Relaxed surfaces of AuPd7O12 (P2/m)

Miller indices refer to the conventional cell with roughly a = 6.2 Å, b = 3.1 Å, c = 12.8 Å, beta = 107.5°. A slab's termination, or an adsorbate's site, needn't be the most stable one. Unless it was free, the lattice is the bulk crystal's, which may come from another functional.

A (001) slab (1 Au, 12 O and 7 Pd atoms, net moment 1.7 μB), relaxed in r2SCAN with the first 8 atoms held:
20
Lattice="3.0929 0 0 0 6.1421 0 0 0 25.1463" pbc="T T F"
Pd 1.546 5.189 10.826
Pd 0 2.128 10.855
O 1.546 0.956 11.552
O 0 4.607 11.933
O 0 2.356 13.27
Pd 1.546 1.177 13.849
Pd 0 4.248 13.849
O 0 6.14 14.427
O 0 4.239 7.018
Au 0 0.001 7.593
Pd 1.546 3.108 7.628
O 0 1.932 8.168
O 0 5.816 9.736
O 1.546 3.26 10.146
O 0 3.909 15.774
O 1.546 1.385 16.113
Pd 0 0.223 16.826
Pd 1.546 3.294 16.878
O 1.546 5.265 17.521
O 0 2.663 17.948

A (101) slab (3 Au, 36 O and 21 Pd atoms, net moment 3.8 μB), relaxed in r2SCAN with the first 30 atoms held:
60
Lattice="3.0929 0 0 0 15.7298 0 0 0 30.1925" pbc="T T F"
Au 0 3.877 11.904
Pd 1.546 11.742 11.904
O 0 12.935 12.453
O 1.546 7.54 12.621
O 0 2.13 12.834
Pd 1.546 0.889 13.107
Pd 0 8.82 13.057
O 0 15.393 13.354
O 1.546 10.1 13.525
O 0 4.609 13.767
Pd 1.546 5.816 14.285
Pd 0 13.681 14.285
O 0 7.023 14.804
O 1.546 1.532 15.046
O 0 11.969 15.217
Pd 0 2.811 15.514
Pd 1.546 10.743 15.464
O 0 9.502 15.737
O 1.546 4.091 15.95
O 0 14.426 16.118
Au 0 7.754 16.667
Pd 1.546 15.619 16.667
O 0 1.082 17.216
O 1.546 11.417 17.385
O 0 6.007 17.598
Pd 0 12.697 17.82
Pd 1.546 4.766 17.871
O 0 3.54 18.117
O 1.546 13.977 18.289
O 0 8.486 18.531
O 0 13.708 7.666
O 0 1.863 7.972
Au 0 15.638 8.012
Pd 1.546 12.599 8.271
O 0 11.349 8.434
Pd 1.546 2.467 9.084
Pd 0 9.77 9.518
O 0 7.885 9.905
O 0 3.198 10.061
O 1.546 13.349 10.297
Pd 1.546 6.833 10.631
Pd 0 14.646 10.757
O 0 5.618 10.957
O 1.546 0.156 11.198
O 0 10.528 11.33
Pd 0 1.865 19.001
Pd 1.546 9.728 19.041
O 0 10.887 19.493
O 0 0.115 19.802
O 1.546 5.475 19.81
Pd 0 6.829 20.226
Pd 1.546 14.723 20.289
O 1.546 8.085 20.561
O 0 2.823 20.718
O 0 13.602 20.748
Pd 1.546 4.019 21.309
O 0 5.139 21.905
O 1.546 0.049 22.056
Pd 0 1.318 22.337
O 1.546 2.587 22.767

A (100) slab (2 Au, 24 O and 14 Pd atoms, net moment 4 μB), relaxed in r2SCAN with the first 16 atoms held:
40
Lattice="3.0929 0 0 0 12.7741 0 0 0 24.2592" pbc="T T F"
Pd 1.546 0.911 10.299
Pd 0 4.156 10.279
Pd 1.546 7.298 10.299
Pd 0 10.439 10.319
O 0 1.837 11.23
O 1.546 5.169 11.191
O 1.546 11.464 11.2
O 0 8.2 11.253
O 0 3.789 13.02
O 0 10.144 13.006
Au 0 1.821 13.232
Pd 1.546 5.043 13.229
Pd 0 8.208 13.232
Pd 1.546 11.374 13.234
O 0 12.627 13.443
O 0 6.272 13.458
O 0 2.016 6.86
O 0 8.353 6.904
O 0 4.545 7.038
Au 0 0.062 7.191
Pd 1.546 3.268 7.2
Pd 1.546 9.591 7.244
Pd 0 6.464 7.345
O 0 10.853 7.438
O 0 6.4 9.308
O 1.546 3.164 9.389
O 1.546 9.398 9.44
O 0 12.762 9.422
O 0 1.876 15.196
O 0 8.314 15.165
O 1.546 4.87 15.332
O 1.546 11.202 15.334
Pd 0 6.036 16.118
Pd 1.546 9.155 16.147
Pd 1.546 2.731 16.186
Pd 0 12.349 16.157
O 1.546 0.675 16.889
O 1.546 7.136 16.858
O 0 9.927 17.129
O 0 3.488 17.152

A (102) slab (3 Au, 36 O and 21 Pd atoms, net moment 4.4 μB), relaxed in r2SCAN with the first 32 atoms held:
60
Lattice="3.0929 0 0 0 20.1774 0 0 0 29.2411" pbc="T T F"
O 0 3.414 12.17
O 0 13.537 12.163
O 0 6.043 12.492
O 0 16.138 12.458
Pd 1.546 2.273 12.729
Pd 1.546 7.338 12.71
Pd 1.546 12.404 12.692
Pd 1.546 17.427 12.71
O 0 8.634 12.929
O 0 18.716 12.962
O 0 1.139 13.258
O 0 11.263 13.251
O 1.546 13.513 14.4
O 1.546 3.355 14.461
Pd 0 14.86 14.521
Pd 0 4.709 14.614
Au 0 9.784 14.567
Pd 0 19.873 14.567
O 1.546 6.056 14.735
O 1.546 16.214 14.674
O 0 8.306 15.884
O 0 18.429 15.877
O 0 0.853 16.172
O 0 10.935 16.205
Pd 1.546 2.142 16.424
Pd 1.546 7.165 16.442
Pd 1.546 12.231 16.424
Pd 1.546 17.296 16.406
O 0 13.526 16.643
O 0 3.431 16.676
O 0 6.032 16.971
O 0 16.155 16.964
O 0 2.125 7.875
Au 0 0.207 8.223
O 0 18.413 8.18
Pd 1.546 3.25 8.426
O 0 4.419 8.899
Pd 1.546 17.41 8.959
O 0 16.198 9.365
Au 0 5.093 10.733
Pd 0 14.975 10.845
O 1.546 18.57 10.808
Pd 0 19.955 10.959
O 1.546 1.09 11.061
O 1.546 18.493 18.07
Pd 0 4.61 18.23
O 1.546 8.304 18.17
Pd 0 19.778 18.223
Pd 0 9.706 18.254
O 1.546 11.005 18.279
O 1.546 0.932 18.447
O 0 3.155 19.498
O 0 5.941 19.675
Pd 1.546 7.235 19.97
Pd 1.546 2.11 20.157
O 0 8.466 20.286
O 0 1.069 20.798
Pd 0 4.835 21.617
O 1.546 3.535 21.663
O 1.546 6.172 21.719
